Relaxed surfaces of ScMgAlZnS5 (P3m1)

Miller indices refer to the conventional cell with roughly a = 7.5 Å, c = 15.1 Å. A slab's termination, or an adsorbate's site, needn't be the most stable one. Unless it was free, the lattice is the bulk crystal's, which may come from another functional.

A (0001) slab (4 Al, 4 Mg, 20 S, 4 Sc and 4 Zn atoms), relaxed in r2SCAN+rVV10 with the first 12 atoms held:
36
Lattice="7.4638 0 0 -3.7319 6.4638 0 0 0 26.9538" pbc="T T F"
Mg 0 0 11.865
Sc 3.732 0.035 11.922
Sc 1.896 3.215 11.922
Sc 5.568 3.215 11.922
S 0 2.201 13.536
S -1.826 5.363 13.536
S 1.826 5.363 13.536
S 3.732 2.155 13.554
Sc 0 4.309 15.103
Mg 1.841 1.063 15.2
Mg 5.623 1.063 15.2
Mg 3.732 4.338 15.2
S 0 0 7.451
S -1.837 3.249 7.547
S 1.837 3.249 7.547
S 0 6.431 7.547
Zn 1.829 1.056 8.151
Zn 5.635 1.056 8.151
Al 0 4.309 8.169
Zn 3.732 4.352 8.151
S 0 4.309 10.626
S 1.877 1.084 10.692
S 5.587 1.084 10.692
S 3.732 4.297 10.692
S 0 0 16.378
S -1.86 3.235 16.475
S 1.86 3.235 16.475
S 0 6.458 16.475
Zn 0 0 18.628
Al 3.732 0.044 18.708
Al 1.904 3.21 18.708
Al 5.56 3.21 18.708
S 0 4.309 19.521
S 1.896 1.094 19.557
S 5.568 1.094 19.557
S 3.732 4.275 19.557

A (11-20) slab (12 Al, 12 Mg, 60 S, 12 Sc and 12 Zn atoms), relaxed in r2SCAN+rVV10 with the first 54 atoms held:
108
Lattice="12.9277 0 0 0 15.0962 0 0 0 26.1555" pbc="T T F"
S 5.363 1.596 11.172
Mg 1.063 3.261 11.187
Mg 7.527 3.261 11.237
S 3.237 4.5 11.204
S 9.7 4.5 11.22
Al 3.21 6.763 11.25
Al 9.674 6.763 11.174
S 1.093 7.564 11.239
S 7.557 7.564 11.185
S 3.249 10.688 11.182
S 9.713 10.688 11.242
Zn 1.056 11.357 11.175
Zn 7.52 11.357 11.249
S 1.083 13.824 11.222
S 7.547 13.824 11.201
Sc 3.215 15.078 11.242
Sc 9.678 15.078 11.182
S 11.827 1.596 11.252
S 2.155 1.614 13.078
S 8.665 1.596 13.078
Sc 10.773 3.164 13.078
Mg 4.338 3.261 13.078
S 6.464 4.412 13.078
S 12.918 4.5 13.078
Zn 6.464 6.691 13.078
Al 0.044 6.763 13.078
S 10.773 7.522 13.078
S 4.278 7.564 13.078
S 6.464 10.606 13.078
S 12.893 10.688 13.078
Zn 4.352 11.357 13.078
Al 10.773 11.356 13.078
S 4.297 13.824 13.078
S 10.773 13.758 13.078
Mg 6.464 15.022 13.078
Sc 0.035 15.078 13.078
S 11.827 1.596 14.903
Mg 7.527 3.261 14.918
S 9.7 4.5 14.936
Al 3.21 6.763 14.906
S 1.093 7.564 14.917
S 9.713 10.688 14.914
Zn 7.52 11.357 14.907
S 1.083 13.824 14.933
Sc 3.215 15.078 14.914
S 5.363 1.596 14.984
Mg 1.063 3.261 14.969
S 3.237 4.5 14.952
Al 9.674 6.763 14.982
S 7.557 7.564 14.971
S 3.249 10.688 14.974
Zn 1.056 11.357 14.981
S 7.547 13.824 14.954
Sc 9.678 15.078 14.974
S 9.593 4.24 7.241
S 0.919 14.331 7.211
S 3.427 11.964 7.447
S 7.439 7.379 7.503
S 5.41 1.463 7.586
Mg 7.472 3.107 7.807
Sc 3.3 14.573 7.752
Al 9.195 6.253 7.98
Zn 1.232 12.203 7.969
S 0.117 4.189 9.101
S 12.918 10.815 9.176
S 6.579 10.878 9.208
S 10.657 13.999 9.201
S 2.311 1.456 9.34
Mg 10.757 3.387 9.289
S 6.289 4.526 9.349
S 10.735 7.349 9.268
Sc 4.291 2.997 9.409
Al 6.301 6.896 9.371
S 4.181 7.494 9.387
Al 4.496 11.4 9.427
Mg 12.896 14.974 9.362
Sc 6.566 0.168 9.486
S 8.606 1.68 9.48
S 4.587 13.774 9.69
Zn 12.76 6.25 9.782
Zn 11.019 11.868 9.803
Zn 12.76 6.25 16.373
Zn 11.019 11.868 16.353
S 4.587 13.774 16.466
Sc 6.566 0.168 16.67
S 8.606 1.68 16.676
Sc 4.291 2.997 16.746
Al 4.496 11.4 16.728
S 2.311 1.456 16.816
S 6.289 4.526 16.807
Al 6.301 6.896 16.784
S 4.181 7.494 16.768
Mg 12.896 14.974 16.794
Mg 10.757 3.387 16.866
S 10.735 7.349 16.887
S 6.579 10.878 16.947
S 12.918 10.815 16.98
S 10.657 13.999 16.955
S 0.117 4.189 17.054
Al 9.195 6.253 18.175
Zn 1.232 12.203 18.186
Mg 7.472 3.107 18.349
Sc 3.3 14.573 18.404
S 5.41 1.463 18.57
S 7.439 7.379 18.652
S 3.427 11.964 18.709
S 9.593 4.24 18.914
S 0.919 14.331 18.944

A (01-12) slab (12 Al, 12 Mg, 60 S, 12 Sc and 12 Zn atoms), relaxed in r2SCAN+rVV10 with the first 36 atoms held:
108
Lattice="7.4638 0 0 0 19.8751 0 0 0 28.556" pbc="T T F"
S 0 11.319 12.383
S 3.732 11.371 12.379
Zn 1.829 16.348 12.36
Zn 5.635 16.348 12.36
Mg 1.891 5.99 12.711
Mg 5.573 5.99 12.711
S 0 7.628 12.719
S 3.732 7.555 12.77
S 3.732 3.985 12.929
S 0 4.029 12.952
S 0 0.443 13.203
S 3.732 0.385 13.236
Sc 1.836 2.1 13.209
Sc 5.628 2.1 13.209
S 0 16.465 13.65
S 3.732 16.549 13.623
Al 1.904 11.458 13.711
Al 5.56 11.458 13.711
S 1.893 13.443 14.799
S 5.571 13.443 14.799
Zn 0 18.409 14.765
Al 3.732 18.436 14.799
Mg 3.732 8.063 15.133
Sc 0 8.009 15.218
S 1.858 9.721 15.163
S 5.606 9.721 15.163
S 1.826 6.133 15.437
S 5.638 6.133 15.437
S 1.855 2.533 15.644
S 5.608 2.533 15.644
Sc 0 4.168 15.625
Mg 3.732 4.148 15.687
S 1.896 18.618 16.038
S 5.568 18.618 16.038
Al 3.732 13.518 16.116
Zn 0 13.491 16.196
S 0 3.075 7.22
S 3.732 7.673 7.469
S 0 7.161 7.582
S 3.732 3.297 7.752
Mg 1.82 1.736 7.996
Mg 5.644 1.736 7.996
S 3.732 16.207 8.005
S 0 19.578 8.08
S 3.732 19.658 8.102
S 0 16.114 8.185
S 3.732 12.485 8.32
S 0 12.535 8.504
Sc 1.869 17.78 8.454
Sc 5.595 17.78 8.454
Mg 0 4.843 8.736
Al 1.955 7.325 8.71
Al 5.509 7.325 8.71
Zn 1.903 11.529 9.031
Zn 5.561 11.529 9.031
Zn 3.732 14.531 9.607
Al 0 14.495 9.761
S 1.83 9.36 9.992
S 5.634 9.36 9.992
Sc 3.732 3.726 10.069
S 1.903 5.612 10.178
S 5.56 5.612 10.178
S 1.92 1.908 10.604
S 5.544 1.908 10.604
Sc 3.732 0.02 10.671
Mg 0 19.873 10.681
S 1.881 18.205 10.853
S 5.582 18.205 10.853
S 1.861 14.425 11.02
S 5.602 14.425 11.02
Al 0 9.327 11.316
Zn 3.732 9.286 11.383
Zn 1.926 0.767 17.079
Zn 5.538 0.767 17.079
S 3.732 15.442 17.396
S 0 15.517 17.446
S 0 11.765 17.647
S 3.732 11.809 17.578
Mg 1.828 10.173 17.667
Mg 5.636 10.173 17.667
S 0 8.175 17.798
S 3.732 8.201 17.81
S 3.732 4.611 18.147
S 0 4.518 18.203
Sc 1.881 6.267 18.222
Sc 5.583 6.267 18.222
S 0 0.748 18.464
S 3.732 0.913 18.488
Al 1.853 15.422 18.781
Al 5.611 15.422 18.781
Al 0 18.456 18.871
Zn 3.732 18.666 19.109
S 1.836 17.517 19.754
S 5.628 17.517 19.754
Al 0 2.937 20.02
Zn 3.732 2.962 19.965
Sc 3.732 12.194 20.006
Mg 0 12.301 19.98
Mg 0 8.48 20.346
Sc 3.732 8.456 20.321
S 1.908 10.373 20.347
S 5.556 10.373 20.347
S 1.895 13.887 20.366
S 5.568 13.887 20.366
S 1.874 6.883 20.593
S 5.59 6.883 20.593
S 1.833 2.835 21.104
S 5.63 2.835 21.104

A (01-11) slab (8 Al, 8 Mg, 40 S, 8 Sc and 8 Zn atoms), relaxed in r2SCAN+rVV10 with the first 28 atoms held:
72
Lattice="7.4638 0 0 -3.7319 16.4218 0 0 0 26.5123" pbc="T T F"
Sc 1.836 1.262 11.424
Sc 5.628 1.262 11.424
S 3.732 3.145 11.721
Al 0 8.745 11.67
Zn 3.732 8.695 11.738
S 0 3.18 11.756
Zn 3.732 13.816 11.843
Al 0 13.832 11.883
Mg 1.891 5.123 12.112
Mg 5.573 5.123 12.112
S 3.732 6.6 12.636
S 0 6.685 12.61
S -1.836 13.635 13.12
S 1.836 13.635 13.12
S 0 10.307 13.392
S 3.732 10.358 13.404
S 1.855 0.948 13.877
S 5.608 0.948 13.877
Sc 0 2.514 14.348
Mg 3.732 2.476 14.401
Al -1.904 10.042 14.701
Al 1.904 10.042 14.701
S 1.826 4.445 14.756
S 5.638 4.445 14.756
Zn -1.829 15.113 14.873
Zn 1.829 15.113 14.873
Mg 3.732 6.378 15.043
Sc 0 6.301 15.108
S 0 7.745 7.524
S 3.732 7.842 7.568
S -1.842 15.106 7.564
S 1.841 15.106 7.564
Sc 3.732 0.009 8.444
Mg 3.731 16.373 8.448
Al 1.858 7.588 8.712
Al 5.606 7.588 8.712
S 1.904 1.984 8.824
S 5.559 1.983 8.825
Zn -1.893 13.442 9.069
Zn 1.893 13.442 9.07
Sc 3.732 3.747 9.311
Mg 0 3.793 9.269
S 1.869 5.387 9.578
S 5.595 5.387 9.578
S 3.732 12.504 9.936
S 0 12.575 10.029
S -1.839 9.103 10.467
S 1.839 9.103 10.467
S -0.001 16.04 10.942
S 3.731 16.104 10.912
S 1.857 7.968 15.602
S 5.608 7.969 15.601
S 0 14.814 16.154
S 3.732 14.954 16.155
S -1.872 11.454 16.489
S 1.872 11.454 16.489
S 0.003 2.26 16.818
S 3.73 2.295 16.841
Sc 1.908 3.836 17.222
Sc 5.556 3.831 17.223
Al 3.732 10.578 17.402
Zn 0 10.462 17.536
S -0.001 5.629 17.655
S 3.732 5.688 17.709
Zn 0.004 16.24 17.938
Al 3.733 16.405 17.904
Mg 1.859 7.609 18.089
Mg 5.606 7.609 18.089
S 3.733 9.069 18.906
S 1.83 0.298 19.05
S 5.636 0.328 19.043
S 0.001 8.88 19.033
